Relaxed crystal structures

Pr6GeN4 (Cmcm), relaxed in r2SCAN:
{"group": "Cmcm", "cell": {"a": 3.778, "b": 12.409, "c": 19.468}, "sites": [["Pr", "4a", 0, 0, 0], ["Pr", "4c", 0, 0.152, 0.25], ["Pr", "8f", 0, 0.2774, 0.5778], ["Pr", "8f", 0, 0.4593, 0.1501], ["Ge", "4c", 0, 0.8367, 0.25], ["N", "8f", 0, 0.0869, 0.1218], ["N", "8f", 0, 0.3611, 0.0395]]}

Pr6SiN4 (Cmcm), relaxed in r2SCAN:
{"group": "Cmcm", "cell": {"a": 3.773, "b": 12.402, "c": 19.429}, "sites": [["Pr", "4a", 0, 0, 0], ["Pr", "4c", 0, 0.153, 0.25], ["Pr", "8f", 0, 0.2774, 0.5781], ["Pr", "8f", 0, 0.4589, 0.1505], ["Si", "4c", 0, 0.8358, 0.25], ["N", "8f", 0, 0.0871, 0.1219], ["N", "8f", 0, 0.3612, 0.0397]]}

Pr6ZnN4 (Cmcm), relaxed in r2SCAN:
{"group": "Cmcm", "cell": {"a": 3.719, "b": 12.433, "c": 19.839}, "sites": [["Pr", "4a", 0, 0, 0], ["Pr", "4c", 0, 0.1537, 0.25], ["Pr", "8f", 0, 0.2771, 0.5767], ["Pr", "8f", 0, 0.4618, 0.1486], ["Zn", "4c", 0, 0.8376, 0.25], ["N", "8f", 0, 0.0852, 0.1192], ["N", "8f", 0, 0.3611, 0.0389]]}
